Relaxed crystal structures

La2ZnRhSe6 (R-3m), relaxed in r2SCAN+rVV10:
{"group": "R-3m", "cell": {"a": 4.059, "c": 53.318}, "sites": [["La", "6c", 0, 0, 0.0662], ["Zn", "3a", 0, 0, 0], ["Rh", "3b", 0, 0, 0.5], ["Se", "6c", 0, 0, 0.1477], ["Se", "6c", 0, 0, 0.2373], ["Se", "6c", 0, 0, 0.3599]]}

La2ZnRhSe6 (P-1), relaxed in r2SCAN+rVV10:
{"group": "P-1", "cell": {"a": 8.048, "b": 4.077, "c": 13.883, "alpha": 91.65, "beta": 87.76, "gamma": 88.78}, "sites": [["La", "2i", 0.5977, 0.771, 0.1683], ["La", "2i", 0.0872, 0.797, 0.3162], ["Zn", "2i", 0.615, 0.3123, 0.4273], ["Rh", "2i", 0.1696, 0.255, 0.0471], ["Se", "2i", 0.0038, 0.2352, 0.9015], ["Se", "2i", 0.3461, 0.7467, 0.9982], ["Se", "2i", 0.3093, 0.2787, 0.2047], ["Se", "2i", 0.8062, 0.2822, 0.2827], ["Se", "2i", 0.4494, 0.8157, 0.3911], ["Se", "2i", 0.1259, 0.3409, 0.4844]]}

La2ZnRhSe6 (P21/c), relaxed in r2SCAN+rVV10:
{"group": "P2_1/c", "cell": {"a": 8.248, "b": 13.91, "c": 7.931, "beta": 91.23}, "sites": [["La", "4e", 0.3632, 0.1713, 0.596], ["La", "4e", 0.8597, 0.1792, 0.6074], ["Zn", "4e", 0.5918, 0.0677, 0.1386], ["Rh", "4e", 0.1294, 0.0486, 0.1678], ["Se", "4e", 0.1219, 0.8976, 0.0022], ["Se", "4e", 0.6597, 0.8946, 0.0308], ["Se", "4e", 0.3713, -0.0061, 0.347], ["Se", "4e", 0.9234, -0.0034, 0.3658], ["Se", "4e", 0.1178, 0.2085, 0.3127], ["Se", "4e", 0.6122, 0.2154, 0.3197]]}

La2ZnRhSe6 (P1), relaxed in r2SCAN+rVV10:
{"group": "P1", "cell": {"a": 8.316, "b": 4.044, "c": 56.324, "alpha": 87.8, "beta": 87.88, "gamma": 89.8}, "sites": [["Rh", "1a", 0.17, 0.244, 0.0115], ["Rh", "1a", 0.8423, 0.7576, 0.9864], ["Se", "1a", 0.016, 0.2625, 0.9756], ["Se", "1a", 0.9984, 0.7385, 0.0232], ["Se", "1a", 0.3433, 0.7506, -0.0019], ["Se", "1a", 0.6645, 0.2529, -0.0035], ["Se", "1a", 0.3118, 0.2232, 0.0518], ["Se", "1a", 0.6997, 0.7782, 0.9469], ["La", "1a", 0.6008, 0.7323, 0.0357], ["La", "1a", 0.4118, 0.2722, 0.9573], ["Rh", "1a", 0.2334, 0.3716, 0.7728], ["Rh", "1a", 0.8946, 0.8839, 0.75], ["Se", "1a", 0.0647, 0.39, 0.7376], ["Se", "1a", 0.0626, 0.8658, 0.7853], ["Se", "1a", 0.4078, 0.8772, 0.7611], ["Se", "1a", 0.7203, 0.3783, 0.7618], ["Se", "1a", 0.3721, 0.3513, 0.8119], ["Se", "1a", 0.7568, 0.9033, 0.7109], ["La", "1a", 0.6566, 0.8568, 0.8022], ["La", "1a", 0.4713, 0.3985, 0.7206], ["Rh", "1a", 0.7094, 0.3206, 0.8684], ["Rh", "1a", 0.359, 0.8085, 0.8912], ["Se", "1a", 0.5231, 0.3011, 0.9036], ["Se", "1a", 0.5448, 0.828, 0.8559], ["Se", "1a", 0.878, 0.8137, 0.8801], ["Se", "1a", 0.1907, 0.3154, 0.8794], ["Se", "1a", 0.8678, 0.3421, 0.8293], ["Se", "1a", 0.2015, 0.7869, 0.9303], ["La", "1a", 0.1473, 0.8371, 0.839], ["La", "1a", 0.9219, 0.2919, 0.9206], ["Rh", "1a", 0.7657, 0.4389, 0.6302], ["Rh", "1a", 0.4259, 0.937, 0.6549], ["Se", "1a", 0.5911, 0.4294, 0.6665], ["Se", "1a", 0.5975, 0.9548, 0.6178], ["Se", "1a", 0.9337, 0.9357, 0.6429], ["Se", "1a", 0.2575, 0.4462, 0.6434], ["Se", "1a", 0.9446, 0.4551, 0.5943], ["Se", "1a", 0.2606, 0.9134, 0.6941], ["La", "1a", 0.2245, 0.9725, 0.6043], ["La", "1a", 0.9806, 0.4161, 0.6839], ["Se", "1a", 0.8023, 0.4291, 0.5576], ["Se", "1a", 0.4054, 0.5759, 0.5631], ["Se", "1a", 0.1653, 0.8896, 0.5552], ["La", "1a", 0.9208, 0.9595, 0.5184], ["La", "1a", 0.4173, 0.9993, 0.5177], ["Se", "1a", 0.1735, 0.483, 0.5017], ["Se", "1a", 0.6723, 0.4865, 0.5043], ["Se", "1a", 0.4352, 0.0086, 0.4618], ["Se", "1a", 0.9314, 0.0014, 0.4619], ["La", "1a", 0.1857, 0.4934, 0.4468], ["La", "1a", 0.6866, 0.5303, 0.4467], ["Se", "1a", 0.2041, -0.0259, 0.4041], ["Se", "1a", 0.443, 0.5965, 0.404], ["Se", "1a", 0.7046, 0.0969, 0.4041], ["Se", "1a", 0.9427, 0.4739, 0.4039], ["La", "1a", 0.4609, 0.0765, 0.3615], ["La", "1a", 0.9612, 0.0397, 0.3614], ["Se", "1a", 0.214, 0.5629, 0.3462], ["Se", "1a", 0.7139, 0.5695, 0.3464], ["Se", "1a", 0.4735, 0.0887, 0.305], ["Se", "1a", 0.9746, 0.0877, 0.305], ["La", "1a", 0.2277, 0.5957, 0.2903], ["La", "1a", 0.7276, 0.5962, 0.2907], ["Se", "1a", 0.2375, 0.1172, 0.2505], ["Se", "1a", 0.7379, 0.1172, 0.251], ["Zn", "1a", 0.9919, 0.1298, 0.2271], ["Zn", "1a", 0.4952, 0.1295, 0.2273], ["Se", "1a", 0.9966, 0.6432, 0.2021], ["Se", "1a", 0.5031, 0.6428, 0.2024], ["Zn", "1a", 0.2561, 0.655, 0.1798], ["Zn", "1a", 0.7552, 0.6561, 0.1778], ["Se", "1a", 0.2632, 0.1681, 0.1553], ["Se", "1a", 0.7608, 0.1695, 0.1526], ["Zn", "1a", 0.5094, 0.182, 0.1298], ["Zn", "1a", 0.0259, 0.1807, 0.131], ["Se", "1a", 0.5074, 0.6952, 0.1051], ["Se", "1a", 0.0374, 0.6939, 0.1062], ["Zn", "1a", 0.2693, 0.7097, 0.0778], ["Zn", "1a", 0.782, 0.7044, 0.0871], ["Se", "1a", 0.7939, 0.2177, 0.062]]}

La2ZnRhSe6 (P1), relaxed in r2SCAN+rVV10:
{"group": "P1", "cell": {"a": 8.242, "b": 4.049, "c": 57.666, "alpha": 87.97, "beta": 87.94, "gamma": 89.58}, "sites": [["Rh", "1a", 0.17, 0.241, 0.0112], ["Rh", "1a", 0.842, 0.7642, 0.9869], ["Se", "1a", 0.0139, 0.2677, 0.9755], ["Se", "1a", 0.9952, 0.7453, 0.0232], ["Se", "1a", 0.3449, 0.7502, 0.9988], ["Se", "1a", 0.6674, 0.2622, 0.9982], ["Se", "1a", 0.331, 0.2224, 0.0464], ["Se", "1a", 0.6955, 0.7799, 0.9486], ["La", "1a", 0.6171, 0.7485, 0.0366], ["La", "1a", 0.4097, 0.2722, 0.9586], ["Rh", "1a", 0.231, 0.3663, 0.7776], ["Rh", "1a", 0.8924, 0.8777, 0.7551], ["Se", "1a", 0.0635, 0.3823, 0.7429], ["Se", "1a", 0.0593, 0.862, 0.7898], ["Se", "1a", 0.4058, 0.8708, 0.7661], ["Se", "1a", 0.7177, 0.3733, 0.7666], ["Se", "1a", 0.3709, 0.3486, 0.8158], ["Se", "1a", 0.7536, 0.8946, 0.7169], ["La", "1a", 0.6564, 0.8538, 0.8062], ["La", "1a", 0.4671, 0.39, 0.7265], ["Rh", "1a", 0.7077, 0.3196, 0.8712], ["Rh", "1a", 0.3578, 0.8085, 0.8937], ["Se", "1a", 0.5228, 0.3009, 0.9059], ["Se", "1a", 0.542, 0.8274, 0.859], ["Se", "1a", 0.8767, 0.8125, 0.8827], ["Se", "1a", 0.1888, 0.3156, 0.8822], ["Se", "1a", 0.8666, 0.3401, 0.833], ["Se", "1a", 0.2, 0.7872, 0.9319], ["La", "1a", 0.1473, 0.8357, 0.8426], ["La", "1a", 0.9182, 0.2921, 0.9224], ["Rh", "1a", 0.7632, 0.4278, 0.6376], ["Rh", "1a", 0.4231, 0.9266, 0.6619], ["Se", "1a", 0.5892, 0.4187, 0.6734], ["Se", "1a", 0.5944, 0.944, 0.6256], ["Se", "1a", 0.9319, 0.9245, 0.65], ["Se", "1a", 0.2541, 0.4358, 0.6506], ["Se", "1a", 0.9416, 0.4439, 0.6024], ["Se", "1a", 0.2575, 0.904, 0.7002], ["La", "1a", 0.2229, 0.9604, 0.6123], ["La", "1a", 0.9766, 0.4064, 0.6902], ["Se", "1a", 0.798, 0.416, 0.5665], ["Se", "1a", 0.4043, 0.5632, 0.5719], ["Se", "1a", 0.1611, 0.8785, 0.5643], ["La", "1a", 0.9174, 0.9461, 0.5282], ["La", "1a", 0.4145, 0.9849, 0.5277], ["Se", "1a", 0.1703, 0.4691, 0.5118], ["Se", "1a", 0.6692, 0.4718, 0.5142], ["Se", "1a", 0.4319, -0.0101, 0.4729], ["Se", "1a", 0.9284, -0.0106, 0.4729], ["La", "1a", 0.1836, 0.4969, 0.4579], ["La", "1a", 0.6842, 0.4969, 0.4578], ["Se", "1a", 0.9431, 0.5159, 0.4196], ["Se", "1a", 0.4439, 0.5165, 0.4196], ["Zn", "1a", 0.9492, 0.028, 0.3955], ["Zn", "1a", 0.4495, 0.0285, 0.3955], ["Se", "1a", 0.2053, 0.0401, 0.372], ["Se", "1a", 0.7052, 0.0401, 0.372], ["Zn", "1a", 0.2113, 0.5521, 0.348], ["Zn", "1a", 0.7113, 0.5522, 0.348], ["Se", "1a", 0.9672, 0.5639, 0.3245], ["Se", "1a", 0.4671, 0.5638, 0.3245], ["Zn", "1a", 0.9731, 0.0759, 0.3005], ["Zn", "1a", 0.4731, 0.0758, 0.3005], ["Se", "1a", 0.229, 0.0876, 0.2771], ["Se", "1a", 0.7289, 0.0877, 0.2771], ["Zn", "1a", 0.2352, 0.5997, 0.253], ["Zn", "1a", 0.7347, 0.5999, 0.253], ["Se", "1a", 0.9908, 0.6109, 0.2295], ["Se", "1a", 0.4908, 0.611, 0.2294], ["La", "1a", 1.0008, 0.1303, 0.191], ["La", "1a", 0.5002, 0.1302, 0.1908], ["Se", "1a", 0.7559, 0.6383, 0.1761], ["Se", "1a", 0.2524, 0.6377, 0.176], ["Se", "1a", 0.5138, 0.1569, 0.1369], ["Se", "1a", 0.0139, 0.1618, 0.1346], ["La", "1a", 0.2691, 0.6501, 0.1206], ["La", "1a", 0.7658, 0.6884, 0.1212], ["Se", "1a", 0.1692, 0.1585, 0.0823], ["Se", "1a", 0.7779, 0.3116, 0.0769], ["Se", "1a", 0.531, 0.6197, 0.0845]]}

La2ZnRhSe6 (P-1), no spin, relaxed in r2SCAN+rVV10:
{"group": "P-1", "cell": {"a": 15.967, "b": 4.067, "c": 16.109, "alpha": 89.79, "beta": 60.4, "gamma": 89.49}, "sites": [["Zn", "2i", 0.7853, 0.2877, 0.0742], ["Rh", "2i", 0.6926, 0.7479, 0.9475], ["Se", "2i", 0.8057, 0.2332, 0.8956], ["Se", "2i", 0.6908, 0.786, 0.1017], ["Se", "2i", 0.9392, 0.6538, 0.9929], ["Se", "2i", 0.5797, 0.2513, -0.0031], ["Se", "2i", 0.8016, 0.2677, 0.2197], ["Se", "2i", 0.6914, 0.7249, 0.7918], ["La", "2i", 0.9604, 0.7849, 0.1823], ["La", "2i", 0.5271, 0.2348, 0.8308], ["Zn", "2i", 0.8574, 0.2856, 0.4337], ["Rh", "2i", 0.6374, 0.7494, 0.5567], ["Se", "2i", 0.694, 0.2361, 0.614], ["Se", "2i", 0.7924, 0.7857, 0.4037], ["Se", "2i", 0.931, 0.6516, 0.5092], ["Se", "2i", 0.5771, 0.2523, 0.5044], ["Se", "2i", 0.0208, 0.2752, 0.2821], ["Se", "2i", 0.4819, 0.7365, 0.7106], ["La", "2i", 0.1492, 0.79, 0.3125], ["La", "2i", 0.3633, 0.2377, 0.6631]]}

La2ZnRhSe6 (P21/c), relaxed in r2SCAN+rVV10:
{"group": "P2_1/c", "cell": {"a": 16.422, "b": 13.959, "c": 11.31, "beta": 135.29}, "sites": [["La", "4e", 0.4935, 0.185, 0.5912], ["La", "4e", 0.7474, 0.1829, 0.5952], ["La", "4e", 0.993, 0.1637, 0.601], ["La", "4e", 0.2389, 0.1691, 0.5966], ["Zn", "4e", 0.3813, 0.0734, 0.1235], ["Zn", "4e", 0.6481, 0.0655, 0.1225], ["Rh", "4e", 0.1443, 0.0492, 0.1757], ["Rh", "4e", 0.8998, 0.0491, 0.1619], ["Se", "4e", 0.0613, 0.8998, 0.008], ["Se", "4e", 0.8227, 0.8963, 0.0034], ["Se", "4e", 0.3083, 0.8977, 0.0436], ["Se", "4e", 0.5669, 0.8945, 0.0361], ["Se", "4e", 0.1091, -0.002, 0.3494], ["Se", "4e", 0.3495, 0.994, 0.3771], ["Se", "4e", 0.5967, 0.9879, 0.3626], ["Se", "4e", 0.8588, 0.996, 0.3345], ["Se", "4e", 0.2201, 0.2135, 0.313], ["Se", "4e", 0.9742, 0.2083, 0.3111], ["Se", "4e", 0.4758, 0.2154, 0.3095], ["Se", "4e", 0.7264, 0.2083, 0.3067]]}

La2ZnRhSe6 (P1), no spin, relaxed in r2SCAN+rVV10:
{"group": "P1", "cell": {"a": 8.307, "b": 4.025, "c": 28.929, "alpha": 85.73, "beta": 85.84, "gamma": 89.56}, "sites": [["Rh", "1a", 0.167, 0.239, 0.0226], ["Rh", "1a", 0.8449, 0.7655, 0.9737], ["Se", "1a", 0.0212, 0.275, 0.9524], ["Se", "1a", 0.9922, 0.7285, 0.0455], ["Se", "1a", 0.3442, 0.7516, 0.9964], ["Se", "1a", 0.6638, 0.2564, 0.9935], ["Se", "1a", 0.2982, 0.1987, 0.1015], ["Se", "1a", 0.7132, 0.8045, 0.8962], ["La", "1a", 0.5907, 0.7161, 0.0706], ["La", "1a", 0.4212, 0.2934, 0.9166], ["Rh", "1a", 0.7377, 0.3816, 0.7392], ["Rh", "1a", 0.3917, 0.8666, 0.7874], ["Se", "1a", 0.5542, 0.3521, 0.8104], ["Se", "1a", 0.5721, 0.9044, 0.7149], ["Se", "1a", 0.9037, 0.871, 0.764], ["Se", "1a", 0.2253, 0.382, 0.7651], ["Se", "1a", 0.9248, 0.4172, 0.6689], ["Se", "1a", 0.2185, 0.8224, 0.8642], ["La", "1a", 0.2032, 0.9276, 0.6886], ["La", "1a", 0.9401, 0.3302, 0.8447], ["Se", "1a", 0.792, 0.4098, 0.597], ["Se", "1a", 0.396, 0.5519, 0.6076], ["Se", "1a", 0.1561, 0.8708, 0.5925], ["La", "1a", 0.9203, 0.9603, 0.5206], ["La", "1a", 0.4185, 0, 0.5194], ["Se", "1a", 0.1777, 0.4925, 0.4881], ["Se", "1a", 0.6764, 0.4945, 0.492], ["Se", "1a", 0.4516, 0.0357, 0.409], ["Se", "1a", 0.9434, 0.035, 0.4088], ["La", "1a", 0.2042, 0.5493, 0.3818], ["La", "1a", 0.7051, 0.5513, 0.3787], ["Se", "1a", 0.2256, 0.0906, 0.3043], ["Se", "1a", 0.7234, 0.0934, 0.2996], ["Zn", "1a", 0.4784, 0.1181, 0.2549], ["Zn", "1a", 0.9931, 0.1149, 0.2572], ["Se", "1a", 0.4817, 0.6442, 0.2059], ["Se", "1a", 0.0112, 0.641, 0.2082], ["Zn", "1a", 0.2497, 0.6721, 0.1529], ["Zn", "1a", 0.7605, 0.6614, 0.1711], ["Se", "1a", 0.7791, 0.1877, 0.1216]]}

La2ZnRhSe6 (P1), no spin, relaxed in r2SCAN+rVV10:
{"group": "P1", "cell": {"a": 8.522, "b": 4.002, "c": 28.066, "alpha": 88.12, "beta": 85.43, "gamma": 90}, "sites": [["Rh", "1a", 0.167, 0.238, 0.0235], ["Rh", "1a", 0.8454, 0.7479, 0.9758], ["Se", "1a", 0.0184, 0.2531, 0.9532], ["Se", "1a", 0.995, 0.7313, 0.0485], ["Se", "1a", 0.3448, 0.7436, 0.9974], ["Se", "1a", 0.6662, 0.243, 0.9957], ["Se", "1a", 0.2981, 0.2229, 0.1033], ["Se", "1a", 0.7203, 0.7664, 0.896], ["La", "1a", 0.5885, 0.7244, 0.0731], ["La", "1a", 0.4335, 0.2622, 0.9151], ["Rh", "1a", 0.7428, 0.3036, 0.7341], ["Rh", "1a", 0.3986, 0.7921, 0.7844], ["Se", "1a", 0.5613, 0.2872, 0.8053], ["Se", "1a", 0.5817, 0.8092, 0.71], ["Se", "1a", 0.8981, 0.7967, 0.7642], ["Se", "1a", 0.2284, 0.2964, 0.7657], ["Se", "1a", 0.9198, 0.3228, 0.6511], ["Se", "1a", 0.2297, 0.7737, 0.8648], ["La", "1a", 0.17, 0.8139, 0.6892], ["La", "1a", 0.9511, 0.2784, 0.844], ["Se", "1a", 0.3708, 0.3267, 0.6336], ["La", "1a", 0.9037, 0.843, 0.5647], ["La", "1a", 0.4006, 0.8451, 0.5546], ["Se", "1a", 0.1505, 0.3519, 0.5288], ["Se", "1a", 0.6674, 0.3496, 0.5345], ["Se", "1a", 0.4241, -0.1292, 0.4461], ["Se", "1a", 0.9383, -0.1304, 0.449], ["La", "1a", 0.1881, 0.3979, 0.4112], ["La", "1a", 0.6902, 0.3539, 0.4242], ["Se", "1a", 0.2174, -0.0156, 0.3202], ["Se", "1a", 0.4974, 0.423, 0.3367], ["Se", "1a", 0.711, -0.1676, 0.335], ["Se", "1a", 0.925, 0.4255, 0.3377], ["Zn", "1a", 0.428, 0.1826, 0.2606], ["Zn", "1a", 1.0333, 0.1779, 0.2627], ["Se", "1a", 0.4712, 0.6947, 0.2102], ["Se", "1a", 0.0107, 0.6909, 0.2124], ["Zn", "1a", 0.2431, 0.7131, 0.1541], ["Zn", "1a", 0.7547, 0.696, 0.1773], ["Se", "1a", 0.7739, 0.2088, 0.1272]]}
